Relaxed point defects in MgCoNi (Imma)

Each is one defect in a periodic cell, named by the atoms that it adds and removes. Nearby atoms may have rearranged, and its site needn't be the most stable one. Unless it was free, the lattice is the bulk crystal's, which may come from another functional.

One Mg vacancy (Co16Mg15Ni16, net moment 34.7 μB), relaxed in r2SCAN:
47
Lattice="9.3002 0 0 -4.6501 -4.9622 -6.856 4.6501 4.9622 -6.856" pbc="T T T"
Ni 0 0.001 -13.706
Co 1.166 1.241 -11.985
Co 3.492 1.241 -11.993
Co 5.808 1.241 -11.993
Co 8.134 1.241 -11.985
Mg 4.65 -1.238 -11.132
Mg 0 -1.141 -11.069
Ni 2.351 -0.011 -10.298
Ni 6.949 -0.011 -10.298
Mg 4.65 1.241 -9.399
Co -1.157 -1.253 -8.566
Co 1.157 -1.253 -8.566
Co 3.482 -1.238 -8.568
Co 5.818 -1.238 -8.568
Co 5.818 3.719 -8.568
Co 12.783 3.719 -8.568
Mg 2.14 1.241 -7.842
Mg 7.16 1.241 -7.842
Mg -2.325 -3.722 -7.698
Mg 2.325 -3.722 -7.698
Ni 0 -4.958 -6.853
Ni 0 -2.485 -6.853
Ni 4.65 0.008 -6.871
Ni 4.65 2.473 -6.871
Ni 4.65 -2.482 -6.85
Ni 0 -0.037 -6.807
Ni 9.3 2.518 -6.807
Mg 2.342 -1.224 -6.008
Mg 6.958 -1.224 -6.008
Mg 6.958 3.705 -6.008
Mg 11.643 3.705 -6.008
Co 3.489 1.241 -5.162
Co 5.811 1.241 -5.162
Co 1.168 1.241 -5.148
Co 8.132 1.241 -5.148
Mg 0 -1.243 -4.276
Mg 4.65 -1.34 -4.213
Ni -2.299 -2.47 -3.442
Ni 2.299 -2.47 -3.442
Ni 2.336 0.001 -3.431
Ni 6.965 0.001 -3.431
Ni 2.336 2.48 -3.431
Ni 6.965 2.48 -3.431
Mg 4.65 1.241 -2.597
Mg 9.3 1.241 -2.58
Co 3.493 -1.228 -1.71
Co 5.807 -1.228 -1.71

One Co vacancy (Co15Mg16Ni16, net moment 32 μB), relaxed in r2SCAN:
47
Lattice="9.3002 0 0 -4.6501 -4.9622 -6.856 4.6501 4.9622 -6.856" pbc="T T T"
Ni 4.624 0.005 -13.691
Co 3.42 1.241 -11.974
Mg 0.005 -1.241 -11.141
Mg 4.647 -1.239 -11.137
Ni 2.314 -2.475 -10.289
Ni 2.339 0.015 -10.276
Ni 7.002 0.005 -10.305
Ni 2.339 2.466 -10.276
Mg 9.322 1.241 -9.456
Mg 4.66 1.241 -9.441
Co -1.163 -1.241 -8.57
Co 1.158 -1.24 -8.574
Co 3.488 -1.241 -8.57
Co 5.818 -1.241 -8.566
Co 5.818 3.722 -8.566
Mg -2.347 -3.722 -7.684
Mg 2.315 -3.722 -7.699
Mg 2.329 1.241 -7.709
Mg 6.985 1.241 -7.714
Ni 4.636 -4.947 -6.864
Ni 4.636 -2.496 -6.864
Ni 0.001 -0.002 -6.853
Ni 4.661 -0.006 -6.851
Ni 4.661 2.488 -6.851
Ni 9.301 2.483 -6.853
Ni -0.026 -2.486 -6.835
Mg 2.328 -1.243 -6.003
Mg 6.97 -1.24 -5.999
Mg 6.97 3.721 -5.999
Mg 11.628 3.724 -6.003
Co 3.555 -3.722 -5.166
Co 1.163 -3.722 -5.142
Co 1.163 1.241 -5.142
Co 3.488 1.241 -5.142
Co 5.813 1.241 -5.142
Co 8.137 1.241 -5.142
Mg -0.003 -1.243 -4.281
Mg 4.655 -1.24 -4.285
Ni 2.352 -2.486 -3.449
Ni 2.324 -0.002 -3.431
Ni 6.964 -0.006 -3.433
Ni 11.625 2.483 -3.431
Mg 4.64 1.241 -2.57
Mg 9.297 1.241 -2.575
Co -1.163 -1.241 -1.714
Co 3.488 -1.241 -1.714
Co 5.808 -1.241 -1.718

One Ni vacancy (Co16Mg16Ni15, net moment 32.9 μB), relaxed in r2SCAN:
47
Lattice="9.3002 0 0 -4.6501 -4.9622 -6.856 4.6501 4.9622 -6.856" pbc="T T T"
Co 8.162 1.238 -12
Co 10.438 1.238 -12
Mg 0 -1.251 -11.11
Mg 4.65 -1.234 -11.145
Ni 2.318 -0.003 -10.291
Ni 6.982 -0.003 -10.291
Mg 4.65 1.241 -9.438
Mg 9.3 1.235 -9.437
Co 3.49 -1.25 -8.57
Co 5.81 -1.25 -8.57
Co -1.164 -1.243 -8.563
Co 1.164 -1.243 -8.563
Co 8.127 3.725 -8.563
Co 10.474 3.725 -8.563
Mg -2.341 -3.722 -7.705
Mg 2.341 -3.722 -7.705
Mg 2.322 1.241 -7.709
Mg 6.978 1.241 -7.709
Ni 0 -2.482 -6.853
Ni 0 0 -6.856
Ni 4.65 0 -6.856
Ni 4.65 2.468 -6.889
Ni 9.3 2.482 -6.859
Ni 4.65 -2.468 -6.823
Mg 2.322 -1.241 -6.003
Mg 6.978 -1.241 -6.003
Mg 6.959 3.722 -6.007
Mg 11.641 3.722 -6.007
Co -1.174 -3.725 -5.149
Co 1.174 -3.725 -5.149
Co 1.164 1.243 -5.149
Co 8.136 1.243 -5.149
Co 3.49 1.25 -5.142
Co 5.81 1.25 -5.142
Mg 0 -1.235 -4.275
Mg 4.65 -1.241 -4.274
Ni -2.325 -2.481 -3.428
Ni 2.325 -2.481 -3.428
Ni 2.318 0.003 -3.421
Ni 6.982 0.003 -3.421
Ni 2.325 2.481 -3.428
Ni 6.975 2.481 -3.428
Mg 4.65 1.234 -2.567
Mg 9.3 1.251 -2.602
Co -1.138 -1.238 -1.712
Co 1.138 -1.238 -1.712
Ni 4.65 0 0
